Relaxed structures from a DFT study of a Ga dangling bond (backed by two As and one O) near the interface of Al2O3 on cation-terminated In0.5Ga0.5As(001)

They can include metastable forms and reference structures, such as a clean host or a free molecule. Learned potentials proposed many of the starting structures, and made any amorphous part.

A reaction's end (Al58As48ClGa28HIn28O98), relaxed in r2SCAN:
262
Lattice="11.849 0 0 0 11.7451 0 0.4268 0.5867 31.418" pbc="T T T"
In 0.471 0.124 0.024
In 6.571 5.627 -0.002
Ga 9.125 3.124 0.107
O 7.857 10.625 0.132
In 11.41 6.659 0.294
In 6.056 0.162 0.376
Ga 2.585 3.423 0.61
Ga 8.955 9.312 0.843
Ga 2.926 9.196 0.864
As 4.385 4.866 1.591
As 7.653 1.806 1.651
As 10.263 4.732 1.665
As 1.541 7.513 1.843
As 7.531 7.478 1.753
As 1.572 1.638 1.925
As 10.551 10.804 1.879
As 4.444 10.66 1.997
In 5.936 3.285 3.065
Ga 9.016 0.385 3.219
In 11.836 3.251 3.208
Ga 8.887 6.09 3.253
Ga 3.073 6.162 3.258
In 5.995 8.992 3.281
In 0.074 9.15 3.33
Ga 3.023 0.344 3.415
As 7.642 10.556 4.628
As 4.468 1.825 4.716
As 7.521 4.646 4.7
As 1.681 4.663 4.665
As 10.299 7.593 4.684
As 10.276 1.836 4.761
As 4.347 7.638 4.77
As 1.689 10.563 4.816
In 6.041 0.266 6.133
In 0.088 6.155 6.145
Ga 8.961 9.094 6.141
In 11.897 0.329 6.187
Ga 3.048 3.238 6.169
Ga 8.905 3.247 6.212
In 5.986 6.155 6.184
Ga 3.031 9.11 6.261
As 1.681 1.779 7.641
As 10.321 4.703 7.633
As 7.591 7.649 7.629
As 10.311 10.561 7.626
As 7.584 1.742 7.664
As 4.392 4.692 7.653
As 1.656 7.619 7.665
As 4.431 10.587 7.654
Ga 3.045 0.303 9.1
Ga 8.966 0.276 9.11
In 5.993 3.227 9.123
In 11.916 3.231 9.115
Ga 3.034 6.155 9.107
Ga 8.971 6.182 9.084
In 6 9.101 9.128
In 11.896 9.099 9.111
As 1.656 10.579 10.55
As 10.338 1.736 10.583
As 4.398 1.762 10.584
As 1.655 4.724 10.574
As 7.614 4.72 10.558
As 4.412 7.593 10.577
As 10.33 7.607 10.59
As 7.611 10.558 10.586
In 6.046 0.326 12.04
Ga 3.023 3.253 12.005
Ga 8.986 3.253 12.012
Ga 2.999 9.065 11.969
Ga 8.956 9.063 12.039
In 11.932 0.275 12.081
In 6.041 6.167 12.082
In 11.933 6.166 12.099
As 4.392 10.523 13.358
As 1.652 1.842 13.487
As 7.631 1.838 13.494
As 4.41 4.676 13.49
As 10.312 10.504 13.504
As 10.356 4.659 13.553
As 7.65 7.609 13.583
As 1.666 7.672 13.554
Ga 3.074 0.294 14.743
Ga 8.994 0.318 14.89
Ga 3.054 6.146 14.932
In 5.986 9.162 14.898
In 5.968 3.217 15.012
In 11.933 3.238 15.113
Ga 9.018 6.088 15.068
In 11.807 9.014 15.073
As 1.615 10.722 16.204
As 4.505 1.482 16.325
As 7.468 10.786 16.303
As 4.503 7.582 16.379
As 10.378 1.597 16.497
As 7.648 4.561 16.526
As 1.776 4.732 16.485
As 10.385 7.454 16.684
Ga 2.911 9.077 17.402
Ga 8.77 9.136 17.493
Ga 3.082 2.927 17.614
In 6.428 6.469 17.788
In 0.439 0.497 18.019
Ga 8.892 2.842 17.998
O 1.54 8.025 18.145
In 6.102 0.411 18.277
In 0.51 6.209 18.306
O 7.39 8.188 18.383
O 1.637 2.138 18.57
O 7.88 1.507 18.913
O 4.357 3.348 18.923
H 9.658 3.735 19.009
O 2.835 10.043 19.083
O 8.772 10.186 19.117
O 3.395 6.039 19.497
O 4.354 0.717 19.583
Al 1.38 9.008 19.584
O 5.752 10.269 19.67
O 0.759 4.635 19.753
Al 4.606 4.854 19.769
O 6.095 5.85 19.779
Al 7.247 9.319 19.757
O 11.526 9.346 19.826
O 11.699 11.771 19.952
Al 1.182 2.967 20.059
Al 10.225 10.654 20.122
Al 4.068 10.804 20.139
O 11.822 6.968 20.459
Al 4.409 2.262 20.558
Al 8.059 1.481 20.732
O 11.5 2.51 20.806
O 6.315 2.208 20.879
O 2.297 8.336 20.941
Al 3.135 6.83 20.983
O 9.62 0.499 21.108
O 2.635 2.943 21.073
Al 0.501 5.523 21.239
O 7.234 8.223 21.187
Al 6.237 6.727 21.35
Al 11.043 8.349 21.328
O 4.796 4.033 21.351
O 9.627 9.55 21.405
O 8.609 3.105 21.483
Al 11.465 0.857 21.632
O 3.232 10.629 21.797
Al 10.336 3.293 21.933
Al 6.75 3.696 21.887
O 7.388 11.927 21.894
O 2.165 5.674 21.979
O 4.59 6.949 21.972
O 4.346 1.213 22.15
O 11.006 4.914 22.223
O 6.973 5.444 22.336
O 1.292 0.93 22.375
Al 3.106 4.088 22.421
O 9.94 7.395 22.465
Al 8.535 8.556 22.485
O 0.373 9.056 22.514
Al 2.191 9.259 22.468
Al 6.031 1.099 22.578
Al 9.017 11.493 22.798
Al 2.92 12.123 22.803
O 10.899 11.443 23.029
O 11.051 2.316 23.236
O 6.566 2.704 23.338
Al 10.329 6.029 23.482
O 1.645 3.75 23.596
O 2.914 8.105 23.63
O 4.197 4.767 23.664
O 8.583 9.962 23.663
Al 1.093 2.058 23.788
Al 3.836 6.566 23.786
O 7.646 7.674 23.816
Al 11.838 10.22 23.816
O 8.87 1.171 23.94
Al 7.338 5.971 24.021
O 1.818 10.328 24.071
O 9.002 5.157 24.221
O 6.21 0.458 24.33
O 2.838 1.292 24.343
O 11.797 6.351 24.443
Al 7.36 1.781 24.59
Al 1.231 5.099 24.732
O 5.304 6.792 24.734
Al 10.354 1.67 24.885
Al 8.209 8.921 25.085
Al 2.432 8.98 25.099
O 12.13 1.441 25.223
Al 5.072 4.687 25.216
O 6.844 4.787 25.236
O 11.048 9.537 25.231
O 2.676 5.932 25.252
O 6.386 9.513 25.362
O 9.505 7.54 25.55
Al 8.579 4.131 25.703
Al 11.438 7.754 25.707
O 10.279 3.348 25.779
Al 6.106 11.201 25.783
Al 3.742 1.457 25.872
O 4.646 3.048 25.9
Al 5.421 8.142 25.89
O 7.86 2.513 26.066
O 1.276 8.301 26.215
O 3.757 8.74 26.219
O 1.084 4.287 26.312
O 9.785 12.228 26.254
O 4.591 11.744 26.462
O 8.619 9.679 26.683
Al 10.313 10.492 26.689
Al 0.776 1.034 26.832
O 4.571 5.351 26.903
Al 2.666 5.084 27.032
O 2.431 1.474 27.106
Al 11.464 3.657 27.091
Al 9.406 6.638 27.061
O 11.171 6.554 27.063
O 6.592 7.464 27.086
O 12.126 11.16 27.052
O 6.984 12.004 27.136
Al 8.485 1.24 27.342
O 8.768 5.021 27.255
Al 2.626 8.078 27.597
Al 4.913 3.63 27.683
O 11.588 2.059 27.862
O 1.949 6.434 27.988
Al 7.64 8.835 28.02
Al 5.627 6.309 28.126
O 3.176 3.785 28.223
O 10.836 9.443 28.208
O 4.955 2.003 28.27
Al 5.451 12.016 28.285
O 6.314 4.58 28.45
O 4.187 7.541 28.413
O 6.048 9.709 28.423
O 8.87 2.635 28.533
Al 12.139 6.201 28.465
O 8.877 7.456 28.465
Al 12.227 10.41 28.615
Al 3.15 1.911 28.735
Al 8.055 4.188 28.713
O 11.813 4.481 28.698
O 1.971 9.507 28.693
O 9.254 12.023 28.796
O 3.755 11.86 29.107
Al 10.55 1.431 29.203
Al 5.205 8.553 29.43
Al 9.994 8.476 29.455
O 8.431 9.495 29.515
O 6.204 7.098 29.742
O 11.446 7.181 29.693
O 11.751 11.771 29.705
Al 3.043 10.458 29.755
Al 8.092 11.159 29.794
O 6.542 12.022 29.774
O 1.784 2.102 29.909
Al 0.716 3.514 30.02
O 8.358 4.731 30.427
O 10.937 2.672 30.57
O 4.191 9.365 30.592
Cl 4.747 2.801 31.016
O 1.56 4.626 31.085
O 10.441 8.83 31.178
O 2.158 10.797 31.237

A reaction's end (Al58As48ClGa28H2In28O98, net moment 1 μB), relaxed in HSE06:
263
Lattice="11.849 0 0 0 11.7451 0 0.4268 0.5867 31.418" pbc="T T T"
In 0.402 0.121 0.072
In 6.548 5.644 0.081
Ga 9.212 3.09 0.169
O 7.795 10.643 0.178
In 11.264 6.73 0.358
In 6.012 0.162 0.462
Ga 2.55 3.466 0.705
Ga 2.855 9.219 0.94
Ga 8.884 9.348 0.933
As 7.614 1.85 1.688
As 10.232 4.757 1.743
As 4.262 4.967 1.667
As 1.434 7.546 1.896
As 7.445 7.58 1.861
As 10.499 10.841 1.932
As 1.519 1.653 1.962
As 4.387 10.68 2.067
In 5.876 3.372 3.05
Ga 8.952 0.431 3.266
In 11.815 3.284 3.268
Ga 8.818 6.149 3.299
Ga 2.938 6.169 3.338
In 5.947 9.059 3.395
In 11.865 9.198 3.388
Ga 2.974 0.391 3.466
As 4.438 1.887 4.733
As 7.463 4.68 4.731
As 10.249 7.637 4.736
As 7.592 10.625 4.713
As 10.238 1.872 4.798
As 1.592 4.692 4.776
As 4.272 7.666 4.81
As 1.642 10.6 4.864
In 5.988 0.342 6.177
In 11.853 0.368 6.219
Ga 3.015 3.268 6.213
Ga 8.858 3.286 6.238
In 5.93 6.194 6.203
In 11.864 6.205 6.212
Ga 8.914 9.137 6.187
Ga 2.987 9.141 6.303
As 1.644 1.804 7.676
As 7.547 1.787 7.708
As 4.364 4.726 7.689
As 10.269 4.734 7.678
As 1.612 7.653 7.711
As 7.541 7.675 7.657
As 4.397 10.627 7.682
As 10.283 10.596 7.663
Ga 3.012 0.331 9.127
Ga 8.936 0.311 9.134
In 11.885 3.266 9.129
Ga 3.003 6.185 9.132
Ga 8.923 6.214 9.115
In 5.967 9.139 9.141
In 11.866 9.14 9.141
In 5.964 3.272 9.153
As 4.379 1.789 10.601
As 10.322 1.765 10.6
As 1.628 4.744 10.593
As 7.583 4.749 10.596
As 4.394 7.625 10.593
As 10.306 7.638 10.607
As 1.63 10.605 10.581
As 7.582 10.582 10.604
In 6.026 0.355 12.042
Ga 3.002 3.271 12.014
Ga 8.972 3.276 12.022
Ga 2.983 9.088 11.982
Ga 8.937 9.092 12.049
In 11.912 0.308 12.093
In 6.017 6.204 12.095
In 11.915 6.198 12.095
As 4.383 10.552 13.364
As 7.62 1.849 13.499
As 1.641 1.855 13.504
As 4.399 4.695 13.49
As 10.36 4.678 13.549
As 10.301 10.534 13.513
As 7.638 7.632 13.592
As 1.652 7.686 13.558
Ga 3.065 0.307 14.759
Ga 8.991 0.345 14.902
Ga 3.043 6.155 14.926
In 5.987 9.2 14.885
In 5.963 3.237 14.988
Ga 9.016 6.096 15.046
In 11.936 3.267 15.104
In 11.811 9.048 15.053
As 1.606 10.732 16.227
As 4.526 1.5 16.317
As 4.51 7.604 16.339
As 7.472 10.796 16.314
As 10.39 1.633 16.496
As 7.65 4.568 16.497
As 1.778 4.739 16.49
As 10.397 7.47 16.648
Ga 2.923 9.076 17.388
Ga 8.79 9.136 17.475
Ga 3.095 2.928 17.61
In 6.431 6.489 17.716
In 0.427 0.525 18.018
Ga 8.892 2.864 17.993
O 1.581 8.004 18.159
In 6.119 0.429 18.26
In 0.471 6.228 18.26
O 7.4 8.19 18.353
O 1.675 2.12 18.577
O 7.902 1.504 18.905
O 4.376 3.314 18.933
H 9.636 3.78 19.007
O 2.888 10.03 19.08
O 8.824 10.163 19.112
O 3.522 6.035 19.409
O 4.399 0.7 19.588
Al 1.428 9.017 19.571
O 0.789 4.625 19.699
Al 4.682 4.82 19.74
O 6.187 5.786 19.698
Al 7.291 9.318 19.727
O 5.794 10.254 19.687
O 11.586 9.334 19.833
O 11.719 11.756 19.944
Al 1.226 2.968 20.049
Al 10.273 10.622 20.127
Al 4.117 10.788 20.139
O 11.814 6.935 20.414
Al 4.432 2.256 20.557
Al 8.1 1.462 20.718
O 11.543 2.49 20.776
O 6.348 2.204 20.86
Al 3.179 6.823 20.863
O 2.338 8.32 20.925
O 9.652 0.465 21.114
O 2.663 2.96 21.093
O 7.336 8.191 21.129
Al 0.541 5.507 21.181
Al 6.371 6.699 21.213
Al 11.091 8.31 21.312
O 4.839 4.046 21.352
O 9.687 9.487 21.387
O 8.661 3.083 21.452
Al 11.498 0.844 21.633
Al 6.803 3.678 21.847
O 4.71 7.041 21.805
O 3.274 10.607 21.808
Al 10.387 3.273 21.897
O 2.214 5.678 21.858
O 7.425 11.928 21.89
O 4.391 1.209 22.134
O 11.084 4.882 22.204
O 7.05 5.433 22.245
O 1.336 0.908 22.363
Al 3.126 4.15 22.415
O 10.018 7.354 22.51
Al 8.6 8.507 22.464
O 0.416 9.003 22.498
Al 2.222 9.234 22.46
Al 6.076 1.113 22.558
Al 9.043 11.479 22.795
Al 2.971 12.124 22.782
O 10.929 11.4 23.024
O 11.093 2.272 23.186
O 6.636 2.707 23.298
Al 10.452 5.967 23.499
Al 4.155 6.744 23.493
O 4.163 4.98 23.621
O 2.958 8.044 23.617
O 8.613 9.919 23.624
O 1.719 3.745 23.651
Al 1.153 2.035 23.775
O 7.622 7.638 23.767
Al 11.855 10.158 23.794
Al 7.47 5.904 23.923
O 8.899 1.141 23.956
O 1.824 10.249 24.067
O 9.072 5.111 24.175
O 6.24 0.492 24.309
O 2.879 1.264 24.332
O 11.906 6.25 24.518
Al 7.39 1.799 24.571
Al 10.395 1.656 24.848
Al 1.342 4.966 24.927
O 5.175 6.886 24.873
Al 8.188 8.897 25.04
O 6.795 4.838 25.119
Al 2.427 8.922 25.094
O 12.158 1.402 25.181
O 11.095 9.455 25.217
O 6.383 9.574 25.289
Al 4.876 4.91 25.351
O 9.493 7.502 25.513
O 10.218 3.288 25.715
Al 8.523 4.133 25.66
O 2.884 5.429 25.727
Al 11.442 7.669 25.719
Al 6.154 11.256 25.764
Al 3.791 1.475 25.873
O 4.628 3.106 25.897
Al 5.361 8.3 25.9
O 7.825 2.512 26.079
O 1.303 8.153 26.191
O 3.702 8.82 26.258
O 9.845 12.182 26.257
O 4.633 11.741 26.43
O 0.846 4.202 26.457
O 8.622 9.682 26.61
Al 10.35 10.436 26.631
Al 0.832 0.982 26.776
O 12.174 11.1 27.014
O 2.465 1.452 27.074
O 11.102 6.586 27.137
Al 9.345 6.693 27.067
O 6.541 7.672 27.093
O 7.044 11.991 27.141
Al 11.187 3.501 27.237
O 8.681 5.07 27.202
O 5.11 5.246 27.203
Al 8.568 1.227 27.284
Al 2.343 4.863 27.325
Al 2.534 8.041 27.631
Al 4.971 3.513 27.662
O 11.742 1.953 27.887
Al 7.612 8.967 27.986
O 1.846 6.394 28.143
Al 5.555 6.61 28.138
O 4.889 1.882 28.242
O 9.452 2.76 28.212
O 10.785 9.465 28.195
O 3.235 3.726 28.298
Al 5.435 11.892 28.307
O 8.793 7.538 28.445
O 4.116 7.655 28.431
O 5.961 9.845 28.446
Al 12.007 6.176 28.572
Al 12.194 10.396 28.604
Al 3.133 1.81 28.742
O 6.63 3.754 28.681
Al 8.404 4.087 28.681
O 1.893 9.456 28.733
O 11.759 4.437 28.796
O 9.152 12.236 28.904
O 3.698 11.767 29.094
Al 10.65 1.403 29.2
H 6.396 3.259 29.481
Al 9.917 8.528 29.467
Al 5.158 8.664 29.484
O 8.397 9.622 29.451
O 6.147 7.176 29.739
O 11.727 11.711 29.716
O 11.32 7.208 29.752
Al 2.947 10.423 29.807
O 6.49 12.077 29.831
O 1.798 2.047 29.936
Al 8.053 11.258 29.852
Al 0.731 3.458 30.082
O 8.714 4.597 30.302
O 11.014 2.562 30.641
O 4.12 9.375 30.659
Cl 4.749 2.812 31.082
O 1.557 4.593 31.11
O 10.313 8.875 31.2
O 2.095 10.801 31.286

A reaction's end (Al58As48ClGa28H2In28O98, net moment 1 μB), relaxed in HSE06 under constraints:
263
Lattice="11.849 0 0 0 11.7451 0 0.4268 0.5867 31.418" pbc="T T T"
In 0.404 0.122 0.066
In 6.586 5.632 0.052
Ga 9.203 3.084 0.181
O 7.809 10.653 0.175
In 6.003 0.185 0.434
In 11.264 6.723 0.359
Ga 2.418 3.587 0.796
Ga 2.861 9.222 0.938
Ga 8.89 9.354 0.929
As 4.259 4.985 1.648
As 7.628 1.831 1.699
As 10.227 4.757 1.749
As 1.437 7.547 1.892
As 7.45 7.581 1.856
As 10.509 10.842 1.934
As 1.515 1.659 1.957
As 4.399 10.685 2.057
In 5.874 3.365 3.024
Ga 8.965 0.43 3.271
In 11.798 3.28 3.287
Ga 2.942 6.178 3.339
Ga 8.815 6.15 3.301
In 5.949 9.062 3.387
In 11.869 9.195 3.388
Ga 2.99 0.395 3.458
As 4.443 1.895 4.727
As 7.455 4.677 4.722
As 10.25 7.637 4.736
As 7.596 10.623 4.71
As 10.238 1.863 4.816
As 1.594 4.696 4.772
As 4.279 7.669 4.809
As 1.648 10.606 4.855
In 5.992 0.344 6.17
In 11.863 0.363 6.227
Ga 3.017 3.271 6.21
Ga 8.852 3.29 6.238
In 5.933 6.193 6.201
In 11.865 6.207 6.212
Ga 8.916 9.136 6.187
Ga 2.99 9.146 6.299
As 1.649 1.806 7.677
As 7.545 1.787 7.707
As 4.365 4.728 7.688
As 10.268 4.735 7.676
As 1.614 7.657 7.707
As 7.543 7.674 7.656
As 4.4 10.631 7.678
As 10.284 10.595 7.664
Ga 3.015 0.332 9.128
Ga 8.937 0.311 9.132
In 11.884 3.266 9.127
Ga 3.003 6.188 9.13
Ga 8.924 6.215 9.115
In 5.967 9.139 9.138
In 11.867 9.138 9.142
In 5.963 3.272 9.153
As 4.38 1.79 10.602
As 10.323 1.765 10.599
As 1.628 4.745 10.59
As 7.583 4.748 10.595
As 4.395 7.626 10.592
As 10.307 7.637 10.607
As 1.631 10.605 10.58
As 7.583 10.582 10.602
In 6.027 0.354 12.042
Ga 3.001 3.272 12.013
Ga 8.972 3.276 12.021
Ga 2.984 9.088 11.982
Ga 8.938 9.091 12.049
In 11.912 0.308 12.092
In 6.017 6.204 12.093
In 11.915 6.197 12.096
As 4.384 10.551 13.364
As 7.621 1.849 13.498
As 1.64 1.855 13.503
As 4.399 4.696 13.489
As 10.36 4.677 13.549
As 10.302 10.533 13.512
As 7.639 7.632 13.592
As 1.653 7.686 13.557
Ga 3.065 0.307 14.758
Ga 8.991 0.344 14.902
Ga 3.043 6.155 14.926
In 5.987 9.2 14.885
In 5.963 3.236 14.988
Ga 9.015 6.096 15.047
In 11.935 3.266 15.104
In 11.811 9.047 15.053
As 1.606 10.732 16.226
As 4.526 1.5 16.316
As 4.51 7.604 16.34
As 7.472 10.795 16.314
As 10.389 1.631 16.496
As 7.649 4.567 16.497
As 1.778 4.739 16.49
As 10.397 7.469 16.648
Ga 2.923 9.076 17.389
Ga 8.79 9.136 17.475
Ga 3.094 2.927 17.61
In 6.431 6.488 17.716
In 0.427 0.523 18.018
Ga 8.891 2.862 17.993
O 1.58 8.005 18.159
In 6.119 0.427 18.26
In 0.471 6.227 18.26
O 7.4 8.189 18.353
O 1.674 2.119 18.576
O 7.901 1.502 18.905
O 4.376 3.313 18.931
H 9.636 3.777 19.008
O 2.887 10.029 19.08
O 8.823 10.162 19.112
O 3.52 6.033 19.408
O 4.398 0.699 19.588
Al 1.427 9.016 19.571
O 0.785 4.623 19.699
Al 4.681 4.819 19.739
O 6.186 5.786 19.697
Al 7.29 9.318 19.728
O 5.793 10.253 19.687
O 11.585 9.334 19.834
O 11.718 11.755 19.944
Al 1.223 2.967 20.049
Al 10.272 10.621 20.127
Al 4.116 10.787 20.14
O 11.814 6.934 20.414
Al 4.431 2.255 20.556
Al 8.099 1.46 20.718
O 11.542 2.489 20.778
O 6.347 2.202 20.86
Al 3.177 6.822 20.862
O 2.337 8.32 20.925
O 9.652 0.464 21.115
O 2.662 2.958 21.091
O 7.335 8.19 21.13
Al 0.538 5.506 21.181
Al 6.37 6.697 21.213
O 4.838 4.045 21.35
Al 11.09 8.309 21.313
O 9.686 9.486 21.388
O 8.659 3.082 21.453
Al 11.496 0.843 21.634
Al 6.802 3.676 21.848
O 4.709 7.039 21.803
O 3.273 10.606 21.808
Al 10.385 3.272 21.899
O 2.212 5.676 21.857
O 7.424 11.926 21.89
O 4.388 1.208 22.134
O 11.082 4.881 22.204
O 7.048 5.431 22.246
O 1.334 0.907 22.364
Al 3.124 4.148 22.413
O 10.018 7.353 22.509
Al 8.6 8.506 22.465
O 0.415 9.003 22.499
Al 2.221 9.233 22.46
Al 6.074 1.111 22.557
Al 9.041 11.478 22.796
Al 2.97 12.123 22.784
O 10.928 11.399 23.027
O 11.091 2.272 23.188
O 6.634 2.705 23.299
Al 10.45 5.967 23.5
Al 4.154 6.741 23.491
O 1.717 3.743 23.65
O 4.163 4.977 23.618
O 2.957 8.042 23.617
O 8.613 9.918 23.626
Al 1.151 2.034 23.777
O 7.624 7.636 23.767
Al 11.855 10.157 23.796
Al 7.468 5.902 23.925
O 8.896 1.14 23.956
O 1.824 10.246 24.069
O 9.071 5.108 24.176
O 6.235 0.489 24.308
O 2.877 1.263 24.335
O 11.906 6.249 24.517
Al 7.386 1.795 24.573
Al 10.393 1.653 24.849
Al 1.342 4.966 24.925
O 5.178 6.883 24.867
Al 8.188 8.894 25.041
O 6.795 4.835 25.121
Al 2.429 8.919 25.095
O 12.157 1.404 25.183
O 11.095 9.454 25.219
Al 4.875 4.908 25.348
O 6.383 9.57 25.289
O 9.495 7.498 25.512
O 10.217 3.285 25.72
Al 8.522 4.13 25.661
O 2.882 5.433 25.721
Al 11.443 7.668 25.718
Al 6.148 11.251 25.762
Al 3.788 1.475 25.876
O 4.625 3.105 25.897
Al 5.364 8.293 25.899
O 7.823 2.51 26.08
O 1.304 8.152 26.193
O 3.704 8.813 26.258
O 9.843 12.179 26.254
O 4.628 11.739 26.431
O 0.852 4.201 26.456
O 8.623 9.675 26.614
Al 10.348 10.434 26.634
Al 0.829 0.983 26.78
O 12.173 11.101 27.016
O 2.461 1.456 27.078
O 11.105 6.585 27.135
Al 9.348 6.687 27.065
O 6.547 7.657 27.086
O 7.04 11.989 27.133
Al 11.193 3.504 27.232
O 8.689 5.061 27.205
O 5.096 5.248 27.193
Al 8.565 1.22 27.285
Al 2.352 4.866 27.321
Al 2.537 8.038 27.632
Al 4.975 3.515 27.663
O 11.738 1.956 27.89
Al 7.611 8.955 27.986
O 1.846 6.391 28.144
Al 5.557 6.602 28.134
O 4.889 1.884 28.241
O 9.434 2.744 28.225
O 10.786 9.464 28.199
O 3.239 3.73 28.304
Al 5.435 11.893 28.304
O 8.797 7.529 28.445
O 4.117 7.646 28.432
O 5.959 9.827 28.431
Al 12.007 6.175 28.571
Al 12.197 10.395 28.604
Al 3.134 1.818 28.744
O 6.618 3.785 28.687
Al 8.395 4.083 28.685
O 1.896 9.456 28.733
O 11.747 4.437 28.79
O 9.16 12.211 28.893
O 3.696 11.773 29.096
Al 10.64 1.401 29.197
H 6.361 3.342 29.517
Al 9.919 8.522 29.467
Al 5.16 8.656 29.483
O 8.392 9.604 29.458
O 6.153 7.168 29.733
O 11.735 11.717 29.712
O 11.318 7.203 29.753
Al 2.951 10.424 29.806
O 6.494 12.041 29.816
Al 8.06 11.243 29.851
O 1.81 2.075 29.952
Al 0.711 3.464 30.083
O 8.704 4.599 30.31
O 11.005 2.56 30.64
O 4.123 9.374 30.656
Cl 4.963 2.812 31.114
O 1.48 4.642 31.117
O 10.32 8.875 31.2
O 2.1 10.806 31.286
